Relaxed point defects in Ba2TaN3 (C2/c)

Each is one defect in a periodic cell, named by the atoms that it adds and removes. Nearby atoms may have rearranged, and its site needn't be the most stable one. Unless it was free, the lattice is the bulk crystal's, which may come from another functional.

One interstitial N atom (Ba24N37Ta12, charge +3), loosely relaxed in r2SCAN:
73
Lattice="-9.2574 -5.9267 0.0064 -9.2574 5.9267 0.0064 0.2657 0 -13.3006" pbc="T T T"
N -1.547 -0.989 -12.674
N -7.648 -1.218 -12.575
N -13.782 -1.019 -12.635
N -5.599 0.876 -12.591
Ba -10.405 -1.263 -12.332
Ba -7.313 4.564 -12.334
Ba -4.264 -1.514 -12.22
N -6.468 1.762 -12.065
N -10.331 -4.055 -11.492
N -13.255 1.854 -11.533
Ba -10.618 2.391 -11.381
Ba -7.461 -3.651 -11.333
Ta -7.237 -0.068 -11.162
Ta -13.562 0.024 -11.056
Ta -1.274 0.004 -11.065
Ba -3.863 2.574 -11.049
N -8.881 0.155 -10.113
N -5.995 -0.989 -9.976
N -12.05 -0.769 -10.017
N -2.91 -0.187 -9.976
N -9.025 5.123 -10.03
N -15.186 -0.129 -9.932
Ta -4.556 -0.057 -8.895
Ta -16.854 -0.039 -8.86
Ta -10.575 0.048 -8.949
N -4.888 1.798 -8.497
Ba -13.754 2.324 -8.528
N -7.939 -4.132 -8.381
Ba -10.573 -3.609 -8.409
N -10.973 1.837 -8.41
Ba -7.595 2.311 -8.431
Ba -7.578 -1.391 -7.66
Ba -13.745 -1.343 -7.627
Ba -10.726 4.585 -7.605
N -10.375 -1.032 -7.398
N -4.352 -1.058 -7.297
N -7.46 4.815 -7.292
N -13.93 1.043 -5.995
N -7.702 1.084 -5.987
N -1.658 1.061 -5.936
Ba -10.693 1.317 -5.682
Ba -4.544 1.35 -5.655
Ba -7.573 -4.612 -5.645
N -13.417 -1.868 -4.913
N -7.31 -1.893 -4.95
Ba -4.522 -2.376 -4.782
Ba -7.711 3.608 -4.766
N -10.531 4.103 -4.829
Ba -10.696 -2.371 -4.713
Ta -7.606 -0.069 -4.466
Ta -13.761 -0.035 -4.427
Ta -1.489 0.021 -4.353
N -9.245 0.089 -3.377
N -9.2 -5.186 -3.347
N -15.373 0.063 -3.285
N -6.12 0.564 -3.282
N -12.329 0.755 -3.308
N -3.073 0.287 -3.1
Ta -17.024 -0.043 -2.218
Ta -10.866 -0.033 -2.242
Ta -4.709 -0.024 -2.096
Ba -7.704 -2.352 -1.929
Ba -13.864 -2.293 -1.885
Ba -10.928 3.604 -1.9
N -4.893 -1.847 -1.789
N -8.109 4.054 -1.752
N -11.159 -1.869 -1.727
Ba -7.926 1.454 -1.261
Ba -13.942 1.31 -0.995
Ba -10.637 -4.535 -0.935
N -10.626 1.067 -0.693
N -7.641 -4.882 -0.648
N -5.16 1.146 -0.385

One interstitial N atom (Ba24N37Ta12, charge -1), loosely relaxed in r2SCAN:
73
Lattice="-9.2574 -5.9267 0.0064 -9.2574 5.9267 0.0064 0.2657 0 -13.3006" pbc="T T T"
N -7.633 -1.084 -12.652
N -10.598 4.836 -12.676
N -13.76 -1.086 -12.649
Ba -10.558 -1.369 -12.263
Ba -4.389 -1.354 -12.299
Ba -7.459 4.556 -12.261
N -13.375 1.873 -11.582
N -7.245 1.854 -11.571
N -10.323 -4.074 -11.544
Ba -7.483 -3.586 -11.389
Ba -10.612 2.34 -11.393
Ba -4.412 2.383 -11.251
Ta -13.622 0.023 -11.099
Ta -7.457 0.006 -11.085
Ta -1.289 -0.011 -11.101
N -2.924 -0.369 -10.066
N -12.142 -0.655 -9.985
N -5.945 -0.718 -10.03
N -15.225 -0.196 -9.979
N -9.062 -0.175 -9.943
N -9.063 5.283 -9.946
Ta -4.479 0.033 -8.886
Ta -16.815 0.038 -8.838
Ta -10.683 0.031 -8.837
Ba -13.755 2.343 -8.557
Ba -10.562 -3.56 -8.528
Ba -7.755 2.383 -8.549
N -7.678 -4.027 -8.385
N -10.915 1.888 -8.373
N -5.27 1.924 -8.435
N -3.832 1.985 -8.431
Ba -13.782 -1.403 -7.67
Ba -7.554 -1.298 -7.651
Ba -10.687 4.622 -7.648
N -4.38 -1.068 -7.356
N -16.721 -1.034 -7.262
N -10.527 -1.042 -7.266
N -10.725 -4.87 -5.953
N -13.896 1.074 -5.986
N -7.831 1.062 -5.954
Ba -4.438 1.367 -5.735
Ba -7.579 -4.568 -5.628
Ba -10.651 1.349 -5.611
N -13.475 -1.874 -4.897
N -7.223 -1.852 -4.911
N -10.341 4.048 -4.893
Ba -10.725 -2.345 -4.764
Ba -7.554 3.562 -4.758
Ba -4.515 -2.369 -4.732
Ta -13.746 -0.024 -4.433
Ta -7.567 -0.018 -4.413
Ta -1.376 -0.037 -4.41
N -9.201 -5.202 -3.264
N -9.188 0.067 -3.281
N -3.033 0.118 -3.34
N -15.367 0.151 -3.312
N -12.278 0.71 -3.32
N -6.12 0.8 -3.324
Ta -16.98 -0.028 -2.182
Ta -10.829 -0.044 -2.191
Ta -4.667 -0.013 -2.238
Ba -13.904 -2.373 -1.866
Ba -7.725 -2.373 -1.898
Ba -10.749 3.564 -1.884
N -4.983 -1.865 -1.788
N -11.142 -1.88 -1.709
N -7.997 4.048 -1.724
Ba -10.854 -4.585 -0.995
Ba -7.739 1.332 -0.991
Ba -13.9 1.364 -1.013
N -4.477 1.04 -0.66
N -16.803 1.054 -0.618
N -10.676 1.059 -0.637

One interstitial N atom (Ba24N37Ta12, charge -3), loosely relaxed in r2SCAN:
73
Lattice="-9.2574 -5.9267 0.0064 -9.2574 5.9267 0.0064 0.2657 0 -13.3006" pbc="T T T"
N -13.853 -0.981 -12.695
N -1.375 -1.019 -12.678
N -7.507 -1.025 -12.642
Ba -4.338 -1.267 -12.309
Ba -10.34 -1.238 -12.264
Ba -7.422 4.562 -12.27
N -13.448 1.873 -11.567
N -7.939 1.888 -11.629
N -10.211 -4.031 -11.542
Ba -3.87 2.478 -11.519
Ba -10.519 2.385 -11.339
Ba -7.314 -3.446 -11.222
Ta -13.63 0.039 -11.095
Ta -1.22 0.036 -11.088
Ta -7.285 0.093 -11.08
N -5.422 0.712 -10.974
N -12.081 -0.676 -10.06
N -2.816 -0.107 -9.967
N -15.23 -0.153 -9.936
N -9.051 5.147 -9.944
N -8.958 -0.263 -9.816
N -6.116 -1.39 -9.738
Ta -4.651 0.039 -9.119
Ta -10.626 -0.01 -8.852
Ta -16.861 -0.026 -8.821
Ba -7.64 2.356 -8.631
Ba -13.894 2.454 -8.613
Ba -10.624 -3.604 -8.534
N -10.796 1.855 -8.385
N -7.937 -4.13 -8.325
N -4.866 1.833 -8.337
Ba -13.75 -1.391 -7.696
Ba -10.831 4.584 -7.719
Ba -7.613 -1.377 -7.622
N -4.302 -1.038 -7.417
N -16.639 -1.097 -7.257
N -10.625 -1.106 -7.257
N -10.791 -4.862 -6.018
N -13.952 1.065 -5.996
N -7.771 1.041 -5.948
Ba -4.502 1.215 -5.813
Ba -10.61 1.339 -5.666
Ba -7.554 -4.562 -5.629
N -13.462 -1.885 -4.927
N -10.338 4.04 -4.935
Ba -10.769 -2.379 -4.773
Ba -4.458 -2.368 -4.794
N -7.16 -1.859 -4.827
Ba -7.555 3.548 -4.789
Ta -13.75 -0.036 -4.458
Ta -1.369 -0.042 -4.477
Ta -7.542 -0.021 -4.383
N -3.003 0.086 -3.399
N -12.276 0.725 -3.374
N -9.185 -5.198 -3.346
N -15.363 0.097 -3.335
N -9.186 0.069 -3.293
N -6.108 0.839 -3.312
Ta -4.619 0.019 -2.278
Ta -16.986 -0.025 -2.22
Ta -10.848 -0.041 -2.234
Ba -13.907 -2.351 -1.919
Ba -7.626 -2.327 -1.85
Ba -10.78 3.598 -1.855
N -4.92 -1.826 -1.782
N -11.16 -1.87 -1.71
N -8.04 4.063 -1.735
Ba -10.77 -4.55 -1.017
Ba -13.91 1.363 -0.981
Ba -7.818 1.349 -0.937
N -4.307 1.132 -0.772
N -7.558 -4.834 -0.7
N -10.723 1.072 -0.7

One interstitial N atom (Ba24N37Ta12, charge +2, atomic moments summing to 0.7 μB), loosely relaxed in r2SCAN:
73
Lattice="-9.2574 -5.9267 0.0064 -9.2574 5.9267 0.0064 0.2657 0 -13.3006" pbc="T T T"
N -1.538 -0.996 -12.671
N -7.665 -1.22 -12.587
N -13.782 -1.016 -12.641
N -5.582 0.876 -12.52
Ba -10.412 -1.288 -12.329
Ba -7.324 4.536 -12.315
Ba -4.277 -1.473 -12.236
N -6.536 1.809 -12.017
N -10.315 -4.057 -11.478
N -13.276 1.86 -11.527
Ba -10.614 2.401 -11.402
Ba -7.448 -3.638 -11.346
Ta -7.233 -0.038 -11.196
Ta -13.563 0.025 -11.061
Ta -1.262 -0.001 -11.065
Ba -3.93 2.541 -11.106
N -8.888 0.162 -10.115
N -5.988 -0.938 -9.967
N -12.04 -0.747 -10.027
N -2.884 -0.195 -9.953
N -9.014 5.119 -10.028
N -15.174 -0.139 -9.917
Ta -16.849 -0.04 -8.858
Ta -4.538 -0.042 -8.885
Ta -10.57 0.066 -8.95
N -4.83 1.82 -8.47
Ba -13.75 2.337 -8.531
Ba -7.557 2.304 -8.469
N -7.939 -4.13 -8.391
Ba -10.597 -3.599 -8.429
N -10.98 1.855 -8.408
Ba -7.582 -1.392 -7.692
Ba -13.718 -1.325 -7.629
Ba -10.706 4.592 -7.602
N -10.384 -1.029 -7.405
N -4.349 -1.057 -7.291
N -7.462 4.81 -7.291
N -13.935 1.049 -5.986
N -7.724 1.083 -6.008
N -1.657 1.062 -5.932
Ba -10.712 1.315 -5.684
Ba -7.592 -4.616 -5.649
Ba -4.545 1.345 -5.633
N -7.331 -1.901 -4.969
N -13.407 -1.872 -4.921
Ba -4.533 -2.356 -4.766
Ba -7.711 3.595 -4.756
N -10.529 4.096 -4.817
Ba -10.686 -2.377 -4.716
Ta -7.614 -0.07 -4.485
Ta -13.76 -0.044 -4.427
Ta -1.495 0.021 -4.345
N -9.246 0.087 -3.379
N -9.2 -5.191 -3.339
N -15.373 0.05 -3.288
N -6.127 0.564 -3.327
N -12.33 0.743 -3.305
N -3.055 0.305 -3.088
Ta -17.021 -0.044 -2.212
Ta -10.861 -0.034 -2.234
Ta -4.734 -0.017 -2.096
Ba -7.704 -2.357 -1.92
Ba -13.851 -2.326 -1.865
Ba -10.911 3.578 -1.897
N -4.9 -1.858 -1.808
N -11.144 -1.875 -1.732
N -8.101 4.05 -1.748
Ba -7.898 1.421 -1.225
Ba -13.936 1.325 -0.987
Ba -10.654 -4.536 -0.927
N -10.647 1.056 -0.68
N -7.624 -4.88 -0.648
N -5.185 1.075 -0.428

One interstitial N atom (Ba24N37Ta12, charge -2, atomic moments summing to 0.7 μB), loosely relaxed in r2SCAN:
73
Lattice="-9.2574 -5.9267 0.0064 -9.2574 5.9267 0.0064 0.2657 0 -13.3006" pbc="T T T"
N -13.822 -1.018 -12.685
N -7.59 -1.033 -12.657
N -1.396 -1.027 -12.664
Ba -10.407 -1.259 -12.292
Ba -4.332 -1.301 -12.309
Ba -7.407 4.583 -12.279
N -7.89 1.91 -11.663
N -13.417 1.861 -11.567
N -10.276 -4.025 -11.549
Ba -3.953 2.428 -11.474
Ba -10.51 2.38 -11.359
Ba -7.368 -3.471 -11.278
Ta -13.615 0.024 -11.094
Ta -1.227 0.035 -11.084
Ta -7.388 0.104 -11.116
N -5.482 0.577 -10.895
N -12.09 -0.71 -10.04
N -9.034 5.179 -9.963
N -15.215 -0.141 -9.939
N -2.8 -0.108 -9.924
N -6.037 -1.31 -9.786
N -8.963 -0.265 -9.837
Ta -4.584 0.033 -9.016
Ta -10.636 -0.017 -8.859
Ta -16.844 -0.007 -8.832
Ba -13.785 2.416 -8.612
Ba -7.57 2.356 -8.613
Ba -10.626 -3.587 -8.53
N -7.912 -4.102 -8.35
N -10.844 1.848 -8.403
N -4.804 1.849 -8.323
Ba -13.738 -1.367 -7.691
Ba -10.757 4.572 -7.698
Ba -7.596 -1.384 -7.635
N -4.301 -1.053 -7.377
N -10.603 -1.089 -7.259
N -7.401 4.831 -7.28
N -10.796 -4.862 -6.01
N -7.767 1.049 -5.983
N -13.949 1.061 -6.006
Ba -4.485 1.264 -5.744
Ba -10.629 1.352 -5.667
Ba -7.559 -4.557 -5.637
N -13.459 -1.879 -4.926
N -7.189 -1.856 -4.859
N -10.331 4.055 -4.925
Ba -10.744 -2.371 -4.765
Ba -4.466 -2.366 -4.792
Ba -7.562 3.555 -4.775
Ta -13.75 -0.031 -4.459
Ta -1.374 -0.03 -4.461
Ta -7.549 -0.016 -4.414
N -3.01 0.094 -3.375
N -12.278 0.738 -3.379
N -9.185 -5.186 -3.338
N -15.365 0.112 -3.334
N -9.188 0.085 -3.314
N -6.108 0.813 -3.325
Ta -4.631 0.013 -2.257
Ta -16.987 -0.014 -2.214
Ta -10.846 -0.032 -2.246
Ba -13.913 -2.356 -1.918
Ba -7.65 -2.34 -1.873
Ba -10.792 3.602 -1.866
N -4.941 -1.83 -1.774
N -11.166 -1.863 -1.728
N -8.045 4.073 -1.737
Ba -10.778 -4.558 -1.023
Ba -13.895 1.368 -0.984
Ba -7.806 1.353 -0.986
N -7.555 -4.835 -0.68
N -10.71 1.075 -0.708
N -4.346 1.118 -0.734

One interstitial Ba atom (Ba25N36Ta12, charge +2), relaxed in r2SCAN:
73
Lattice="-9.2574 -5.9267 0.0064 -9.2574 5.9267 0.0064 0.2657 0 -13.3006" pbc="T T T"
N -10.671 4.853 -12.68
N -7.642 -1.026 -12.6
N -13.921 -1.111 -12.524
Ba -7.533 4.727 -12.514
Ba -4.358 -1.382 -12.301
Ba -10.454 -1.248 -12.29
Ba -3.678 2.258 -11.822
N -10.249 -4.096 -11.611
N -13.172 1.873 -11.623
N -7.35 1.899 -11.545
Ba -7.532 -3.525 -11.384
Ba -10.465 2.378 -11.416
Ta -1.223 -0.027 -11.111
Ta -13.605 0.093 -11.067
Ta -7.483 0.047 -11.03
N -5.988 -0.7 -9.974
N -2.88 -0.145 -10.039
N -15.25 0.198 -9.971
Ba -5.986 3.358 -9.976
N -9.015 5.131 -10.008
N -12.228 -0.794 -9.929
N -9.098 -0.163 -9.906
Ta -4.498 0.049 -8.913
Ta -16.891 0.091 -8.868
Ta -10.756 -0.03 -8.837
Ba -13.704 2.401 -8.555
Ba -10.764 -3.551 -8.523
N -4.646 1.897 -8.389
N -8.064 -4.056 -8.314
N -10.982 1.829 -8.337
Ba -8.295 2.256 -8.128
Ba -10.785 4.673 -7.654
Ba -7.617 -1.382 -7.645
Ba -13.704 -1.203 -7.425
N -16.573 -1.112 -7.41
N -10.57 -1.073 -7.26
N -4.338 -1.03 -7.348
N -1.657 1.039 -6.022
N -7.85 1.046 -5.924
N -13.873 1.084 -5.933
Ba -4.476 1.359 -5.67
Ba -7.541 -4.566 -5.647
Ba -10.727 1.338 -5.544
N -10.267 4.065 -5.003
N -7.263 -1.87 -4.903
Ba -4.543 -2.333 -4.76
N -13.393 -1.806 -4.81
Ba -10.635 -2.392 -4.714
Ba -7.579 3.563 -4.684
Ta -1.393 -0.042 -4.482
Ta -7.593 -0.046 -4.387
Ta -13.716 0.036 -4.342
N -9.213 -5.089 -3.416
N -3.026 0.023 -3.373
N -9.221 0.026 -3.278
N -15.378 0.158 -3.316
N -6.123 0.769 -3.323
N -12.29 0.848 -3.227
Ta -17.042 0.036 -2.292
Ta -4.652 -0.045 -2.259
Ta -10.854 -0.038 -2.169
Ba -13.928 -2.364 -1.96
Ba -7.701 -2.331 -1.888
Ba -10.868 3.534 -1.926
N -8.105 4.12 -1.829
N -4.986 -1.867 -1.741
N -11.235 -1.859 -1.641
Ba -10.773 -4.587 -1.103
Ba -13.961 1.366 -0.993
Ba -7.77 1.358 -0.974
N -7.633 -4.841 -0.708
N -4.394 1.047 -0.722
N -10.588 1.04 -0.627

One interstitial Ta atom (Ba24N36Ta13, charge +5), loosely relaxed in r2SCAN:
73
Lattice="-9.2574 -5.9267 0.0064 -9.2574 5.9267 0.0064 0.2657 0 -13.3006" pbc="T T T"
N -7.606 -1.171 -12.645
N -1.414 -1.014 -12.524
Ba -4.537 -1.579 -12.396
Ba -10.484 -1.322 -12.389
Ba -7.768 4.44 -12.255
N -13.602 -2.098 -12.158
Ta -4.726 1.896 -12.124
N -13.619 1.557 -11.841
N -6.599 1.717 -11.785
N -10.22 -3.993 -11.626
Ba -10.927 2.233 -11.494
Ba -7.468 -3.704 -11.388
Ta -13.803 -0.225 -11.189
Ta -7.425 -0.017 -11.172
Ta -1.527 0.219 -11.082
N -3.587 0.625 -10.859
N -9.12 0.199 -10.207
N -15.389 -0.353 -10.112
N -6.18 -0.897 -9.963
N -12.318 -0.263 -9.973
Ba -12.209 -2.865 -9.759
N -9.401 5.642 -9.701
Ta -4.662 0.126 -9.171
Ta -10.669 0.137 -8.934
Ta -16.866 -0.03 -8.833
Ba -13.822 2.315 -8.538
Ba -7.623 2.33 -8.496
N -4.97 1.848 -8.398
N -7.431 -4.141 -8.266
N -10.929 1.87 -8.243
Ba -9.963 -3.849 -7.913
N -4.008 -0.992 -7.79
Ba -7.599 -1.302 -7.662
N -10.538 -1.219 -7.579
Ba -13.893 -1.196 -7.482
Ba -10.645 4.452 -7.476
N -7.496 4.801 -7.282
N -7.77 0.991 -6.018
N -13.915 1.031 -5.913
N -1.568 0.997 -5.82
Ba -4.394 1.258 -5.785
Ba -10.606 1.293 -5.606
Ba -7.395 -4.644 -5.487
N -7.137 -1.886 -4.981
N -13.385 -1.883 -4.886
Ba -4.407 -2.397 -4.739
Ba -7.582 3.495 -4.716
N -10.37 4.016 -4.738
Ba -10.735 -2.399 -4.637
Ta -7.517 -0.075 -4.46
Ta -13.686 -0.05 -4.364
Ta -1.354 -0.063 -4.271
N -6.039 0.763 -3.392
N -9.146 0.006 -3.324
N -12.238 0.792 -3.308
N -9.14 -5.194 -3.197
N -15.3 0.016 -3.22
N -3.006 0.123 -3.179
Ta -10.8 -0.033 -2.228
Ta -4.687 -0.013 -2.227
Ta -16.959 -0.136 -2.129
Ba -13.861 -2.39 -2.017
Ba -7.813 -2.449 -1.967
Ba -10.791 3.53 -1.897
N -11.141 -1.87 -1.763
N -5.019 -1.838 -1.84
N -8.054 3.958 -1.674
Ba -13.972 1.45 -1.183
Ba -7.779 1.311 -1.135
Ba -10.77 -4.575 -0.971
N -10.609 1.032 -0.649
N -4.699 1.106 -0.555
N -16.766 0.883 -0.537

One interstitial Ta atom (Ba24N36Ta13, charge +4, atomic moments summing to 0.5 μB), loosely relaxed in r2SCAN:
73
Lattice="-9.2574 -5.9267 0.0064 -9.2574 5.9267 0.0064 0.2657 0 -13.3006" pbc="T T T"
N -7.598 -1.187 -12.643
Ba -4.485 -1.556 -12.41
Ba -10.449 -1.328 -12.366
N -1.496 -1.034 -12.445
N -13.594 -2.081 -12.176
Ta -4.792 1.908 -12.165
Ba -7.802 4.468 -12.217
N -13.599 1.548 -11.849
N -6.674 1.735 -11.792
N -10.222 -4.009 -11.562
Ba -10.905 2.211 -11.472
Ba -7.456 -3.724 -11.38
Ta -13.77 -0.233 -11.187
Ta -7.377 -0.046 -11.159
Ta -1.57 0.215 -11.001
N -3.679 0.69 -10.995
N -15.343 -0.367 -10.094
N -9.053 0.092 -10.14
N -6.061 -0.893 -10.003
N -12.275 -0.256 -9.973
Ba -12.236 -2.889 -9.806
N -9.3 5.601 -9.746
Ta -4.537 0.095 -9.116
Ta -10.634 0.12 -8.906
Ta -16.826 -0.049 -8.817
Ba -13.821 2.299 -8.559
Ba -7.6 2.319 -8.508
N -4.925 1.803 -8.377
N -7.405 -4.147 -8.263
N -10.857 1.888 -8.275
Ba -9.95 -3.815 -7.964
Ba -7.497 -1.3 -7.688
N -4.187 -1.063 -7.611
Ba -13.845 -1.207 -7.479
N -10.556 -1.169 -7.492
Ba -10.693 4.522 -7.527
N -7.455 4.772 -7.265
N -7.781 0.999 -6.028
N -13.908 1.034 -5.918
N -1.545 1.026 -5.834
Ba -4.406 1.273 -5.772
Ba -10.622 1.321 -5.622
Ba -7.41 -4.644 -5.493
N -7.192 -1.894 -4.981
N -13.38 -1.87 -4.88
Ba -4.44 -2.354 -4.848
N -10.382 4.042 -4.751
Ba -10.709 -2.372 -4.674
Ba -7.605 3.503 -4.739
Ta -7.546 -0.074 -4.475
Ta -13.698 -0.043 -4.363
Ta -1.361 -0.038 -4.281
N -6.06 0.752 -3.421
N -9.167 0.026 -3.33
N -12.252 0.775 -3.291
N -9.151 -5.18 -3.191
N -15.319 -0.004 -3.219
N -3.011 0.153 -3.186
Ta -4.704 -0.012 -2.253
Ta -10.807 -0.042 -2.218
Ta -16.982 -0.138 -2.124
Ba -13.831 -2.383 -2.025
Ba -7.823 -2.444 -1.963
N -5.019 -1.838 -1.86
Ba -10.834 3.525 -1.913
N -11.122 -1.883 -1.746
N -8.119 3.969 -1.658
Ba -13.99 1.46 -1.185
Ba -7.797 1.323 -1.141
Ba -10.79 -4.602 -0.92
N -10.613 1.027 -0.644
N -4.761 1.121 -0.606
N -16.79 0.89 -0.537

N in place of one Ba atom (Ba23N37Ta12, charge +1), loosely relaxed in r2SCAN:
72
Lattice="-9.2574 -5.9267 0.0064 -9.2574 5.9267 0.0064 0.2657 0 -13.3006" pbc="T T T"
N -5.426 1.964 -12.915
N -1.601 -0.965 -12.651
N -13.683 -0.77 -12.674
N -7.598 -1.183 -12.542
Ba -7.072 4.44 -12.263
Ba -10.561 -1.375 -12.217
Ba -4.289 -1.322 -12.169
N -6.315 1.602 -12.014
N -10.068 -4.105 -11.474
N -13.286 2.004 -11.482
Ba -7.393 -3.656 -11.356
Ba -10.613 2.429 -11.368
Ta -7.253 -0.012 -11.137
Ta -1.198 -0.002 -11.043
Ta -13.538 0.147 -11.034
N -8.889 0.265 -10.069
N -8.944 5.011 -10.088
N -12.001 -0.529 -9.972
N -5.972 -0.834 -9.946
N -15.183 -0.042 -9.932
N -2.771 -0.137 -9.832
Ta -16.873 -0.015 -8.889
Ta -10.541 0.181 -8.876
Ta -4.487 0.044 -8.848
Ba -10.846 -3.507 -8.67
Ba -13.682 2.394 -8.499
N -8.049 -4.134 -8.401
Ba -7.503 2.342 -8.417
N -4.796 1.833 -8.254
N -10.951 1.957 -8.299
Ba -7.594 -1.422 -7.678
Ba -13.732 -1.316 -7.697
Ba -10.658 4.657 -7.578
N -10.398 -0.986 -7.373
N -4.35 -1.032 -7.283
N -7.449 4.855 -7.303
N -13.938 1.085 -5.957
N -7.749 1.083 -5.953
N -1.64 1.078 -5.877
Ba -7.654 -4.609 -5.661
Ba -4.535 1.346 -5.602
Ba -10.713 1.372 -5.604
N -7.318 -1.899 -4.951
N -13.473 -1.86 -4.945
Ba -10.751 -2.33 -4.792
Ba -4.538 -2.343 -4.773
Ba -7.638 3.617 -4.754
N -10.495 4.104 -4.785
Ta -7.638 -0.081 -4.452
Ta -13.79 -0.041 -4.417
Ta -1.482 0.023 -4.309
N -9.213 -5.197 -3.262
N -15.408 0.067 -3.293
N -9.263 0.054 -3.338
N -6.156 0.561 -3.279
N -12.344 0.688 -3.271
N -3.086 0.252 -3.102
Ta -17.015 -0.062 -2.17
Ta -10.878 -0.066 -2.19
Ta -4.737 0.011 -2.091
Ba -7.717 -2.375 -1.896
Ba -10.903 3.62 -1.835
Ba -13.857 -2.263 -1.684
N -11.145 -1.893 -1.658
N -4.912 -1.826 -1.749
N -8.065 4.018 -1.692
Ba -7.955 1.38 -1.22
Ba -13.926 1.399 -0.974
Ba -10.67 -4.54 -0.884
N -10.621 1.064 -0.667
N -16.831 1.043 -0.625
N -5.092 1.095 -0.398

N in place of one Ba atom (Ba23N37Ta12, charge -1), loosely relaxed in r2SCAN:
72
Lattice="-9.2574 -5.9267 0.0064 -9.2574 5.9267 0.0064 0.2657 0 -13.3006" pbc="T T T"
N -10.433 4.891 -12.651
N -13.748 -1.164 -12.617
N -7.748 -1.074 -12.62
Ba -10.511 -1.341 -12.22
Ba -7.489 4.537 -12.227
N -10.335 -4.051 -11.509
N -13.499 1.708 -11.454
N -7.059 1.818 -11.539
Ba -4.337 2.153 -11.46
Ba -7.142 -3.48 -11.395
Ba -10.92 2.477 -11.401
Ta -7.425 -0.009 -11.057
Ta -1.268 0.02 -11.063
Ta -13.637 -0.137 -11.01
N -12.114 -0.771 -9.903
N -6.052 -0.792 -9.864
N -15.246 -0.336 -9.888
N -2.838 -0.176 -9.873
N -9.051 -0.061 -9.921
N -9.076 5.276 -9.886
Ta -4.517 -0.036 -8.855
Ta -16.84 0.024 -8.793
Ta -10.679 0.054 -8.82
Ba -10.613 -3.566 -8.589
Ba -13.787 2.357 -8.565
Ba -7.521 2.364 -8.608
N -7.755 -4.031 -8.358
N -4.802 1.814 -8.368
N -11.026 1.89 -8.35
Ba -13.762 -1.382 -7.624
Ba -7.621 -1.313 -7.611
Ba -10.679 4.583 -7.645
N -4.345 -1.084 -7.254
N -16.721 -1.05 -7.213
N -10.503 -1.03 -7.244
N -10.783 -4.82 -5.962
N -13.906 1.119 -5.973
N -7.723 1.071 -5.939
Ba -7.58 -4.537 -5.59
Ba -10.632 1.383 -5.607
Ba -4.488 1.368 -5.632
N -13.461 -1.818 -4.893
N -10.389 4.094 -4.868
Ba -4.481 -2.307 -4.832
N -7.224 -1.837 -4.8
Ba -10.755 -2.312 -4.75
Ba -7.588 3.597 -4.733
Ta -13.75 0.031 -4.413
Ta -7.542 0.015 -4.361
Ta -1.41 0.012 -4.405
N -3.077 0.184 -3.355
N -15.374 0.194 -3.308
N -12.28 0.75 -3.303
N -6.055 0.798 -3.306
N -9.216 -5.203 -3.246
N -9.172 0.197 -3.246
Ta -16.966 -0.007 -2.165
Ta -10.821 0.035 -2.165
Ta -4.623 0.069 -2.142
Ba -13.898 -2.245 -1.867
Ba -8.07 -2.383 -1.844
Ba -10.649 3.594 -1.834
N -11.024 -1.827 -1.717
N -7.902 4.058 -1.724
N -5.416 -1.857 -1.531
N -4.15 -1.912 -1.466
Ba -10.833 -4.593 -0.925
Ba -7.715 1.342 -0.935
N -4.423 1.273 -0.759
Ba -13.96 1.37 -0.85
N -16.814 1.063 -0.595
N -10.688 1.114 -0.596

N in place of one Ba atom (Ba23N37Ta12, charge -3), loosely relaxed in r2SCAN:
72
Lattice="-9.2574 -5.9267 0.0064 -9.2574 5.9267 0.0064 0.2657 0 -13.3006" pbc="T T T"
N -1.453 -1.007 -12.66
N -13.666 -0.818 -12.707
N -7.591 -1.084 -12.592
Ba -4.356 -0.971 -12.314
Ba -10.613 -1.408 -12.211
Ba -7.229 4.437 -12.218
N -6.598 1.805 -11.641
N -10.032 -4.074 -11.541
N -13.499 2.017 -11.501
N -8.099 1.967 -11.54
Ba -7.333 -3.553 -11.393
Ba -10.6 2.399 -11.402
Ta -7.442 0.039 -11.071
Ta -1.173 0.038 -11.08
Ta -13.603 0.142 -11.085
N -12.087 -0.473 -9.961
N -15.211 -0.114 -9.96
N -8.982 5.158 -9.977
N -5.968 -0.674 -9.899
N -2.748 -0.094 -9.884
N -8.996 -0.309 -9.835
Ta -16.823 0.041 -8.851
Ta -4.442 0.083 -8.862
Ta -10.611 0.071 -8.795
Ba -7.446 2.395 -8.767
Ba -10.681 -3.538 -8.644
Ba -13.645 2.393 -8.563
N -7.888 -4.048 -8.36
N -10.835 1.935 -8.333
N -4.703 1.864 -8.217
Ba -7.539 -1.351 -7.673
Ba -13.724 -1.347 -7.725
Ba -10.588 4.599 -7.675
N -16.633 -1.062 -7.301
N -4.283 -1.059 -7.314
N -10.613 -1.061 -7.241
N -10.743 -4.861 -5.971
N -7.766 1.014 -5.981
N -13.903 1.057 -6.003
Ba -7.576 -4.583 -5.639
Ba -4.425 1.316 -5.643
Ba -10.579 1.377 -5.607
N -13.47 -1.884 -4.945
N -7.193 -1.891 -4.888
N -10.175 4.049 -4.934
Ba -4.494 -2.38 -4.791
Ba -10.736 -2.346 -4.768
Ba -7.446 3.528 -4.78
Ta -1.326 -0.065 -4.444
Ta -13.739 -0.045 -4.449
Ta -7.555 -0.049 -4.417
N -3.016 -0.08 -3.45
N -15.371 0.136 -3.354
N -12.258 0.709 -3.371
N -6.119 0.81 -3.363
N -9.194 0.037 -3.308
N -9.202 -5.194 -3.249
Ta -4.647 -0.049 -2.329
Ta -10.841 -0.052 -2.209
Ta -16.956 -0.023 -2.183
Ba -7.718 -2.366 -1.861
Ba -10.68 3.602 -1.826
N -11.157 -1.88 -1.688
N -5.05 -1.833 -1.717
N -7.956 4.053 -1.706
Ba -13.925 -2.36 -1.629
Ba -10.837 -4.573 -0.974
Ba -13.87 1.445 -0.982
N -4.291 1.038 -0.852
Ba -7.789 1.338 -0.894
N -16.744 1.083 -0.652
N -10.736 1.083 -0.691
